Relaxed point defects in NbFe2 (Fd-3m)

Each is one defect in a periodic cell, named by the atoms that it adds and removes. Nearby atoms may have rearranged, and its site needn't be the most stable one. Unless it was free, the lattice is the bulk crystal's, which may come from another functional.

One Nb vacancy (Fe32Nb15, net moment 66.8 μB), relaxed in r2SCAN:
47
Lattice="6.8946 0 -6.8946 -6.8946 -6.8946 0 0 6.8946 -6.8946" pbc="T T T"
Fe 0.005 0.005 -13.785
Fe 1.727 1.727 -13.778
Fe 3.444 3.444 -13.778
Fe 5.166 5.166 -13.785
Fe 1.727 0.011 -12.062
Fe 0.011 1.727 -12.062
Fe 5.16 3.444 -12.062
Fe 3.444 5.16 -12.062
Nb -0.862 -0.862 -11.199
Fe 1.722 -1.717 -10.34
Fe 3.444 0.011 -10.345
Fe -1.717 1.722 -10.34
Fe 5.16 1.727 -10.345
Fe 0.011 3.444 -10.345
Fe 6.888 3.449 -10.34
Fe 1.727 5.16 -10.345
Fe 3.449 6.888 -10.34
Nb 0.968 0.968 -9.587
Nb 4.203 4.203 -9.587
Fe 1.722 -3.446 -8.612
Fe -0.004 -1.72 -8.615
Fe -1.72 -0.004 -8.615
Fe 5.166 0.005 -8.623
Fe -3.446 1.722 -8.612
Fe 3.444 1.727 -8.629
Fe 1.727 3.444 -8.629
Fe 0.005 5.166 -8.623
Nb -0.862 -4.305 -7.756
Nb -4.305 -0.862 -7.756
Nb 2.581 -0.862 -7.756
Nb -0.862 2.581 -7.756
Fe -1.72 -1.72 -6.898
Fe -0.004 -0.004 -6.898
Fe 1.722 1.722 -6.901
Fe 3.449 3.449 -6.901
Nb 4.298 0.873 -6.022
Nb 0.873 4.298 -6.022
Nb 0.968 -2.692 -5.926
Nb -2.692 0.968 -5.926
Fe -1.717 -3.446 -5.172
Fe -3.446 -1.717 -5.172
Fe 1.722 -0.007 -5.172
Fe -0.007 1.722 -5.172
Nb -4.309 -4.309 -4.309
Nb -0.862 -0.862 -4.314
Nb -2.597 -2.597 -2.597
Nb 0.873 0.873 -2.597

One Fe vacancy (Fe31Nb16, net moment 66.1 μB), relaxed in r2SCAN:
47
Lattice="6.8946 0 -6.8946 -6.8946 -6.8946 0 0 6.8946 -6.8946" pbc="T T T"
Fe 5.25 5.25 -13.73
Nb 2.528 2.528 -11.261
Nb -0.885 -0.885 -11.149
Fe 1.726 -1.716 -10.344
Fe -1.716 1.726 -10.344
Nb 0.875 0.875 -9.503
Nb 4.267 4.267 -9.522
Fe 1.726 -3.449 -8.611
Fe 0.006 -1.724 -8.619
Fe -1.724 0.006 -8.619
Fe -3.449 1.726 -8.611
Fe 3.449 1.716 -8.62
Fe 1.716 3.449 -8.62
Fe 5.25 0.06 -8.539
Fe 0.06 5.25 -8.539
Nb -0.885 -4.254 -7.779
Nb -4.254 -0.885 -7.779
Nb 2.609 -0.875 -7.77
Nb -0.875 2.609 -7.77
Fe -1.724 -1.724 -6.888
Fe 0 0 -6.895
Fe 1.724 1.724 -6.901
Fe 3.447 3.447 -6.895
Nb 0.875 -2.609 -6.019
Nb -2.609 0.875 -6.019
Nb 4.254 0.885 -6.01
Nb 0.885 4.254 -6.01
Fe -0.06 -5.25 -5.25
Fe -5.25 -0.06 -5.25
Fe -1.716 -3.449 -5.169
Fe -3.449 -1.716 -5.169
Fe 3.449 -1.726 -5.179
Fe 1.724 -0.006 -5.17
Fe -0.006 1.724 -5.17
Fe -1.726 3.449 -5.179
Nb -4.267 -4.267 -4.267
Nb -0.875 -0.875 -4.286
Fe 0 -3.447 -3.447
Fe 1.716 -1.726 -3.446
Fe -3.447 0 -3.447
Fe 3.447 0 -3.447
Fe -1.726 1.716 -3.446
Fe 0 3.447 -3.447
Nb 0.885 0.885 -2.64
Nb -2.528 -2.528 -2.528
Fe -5.25 -5.25 -0.06
Fe -3.447 -3.447 0
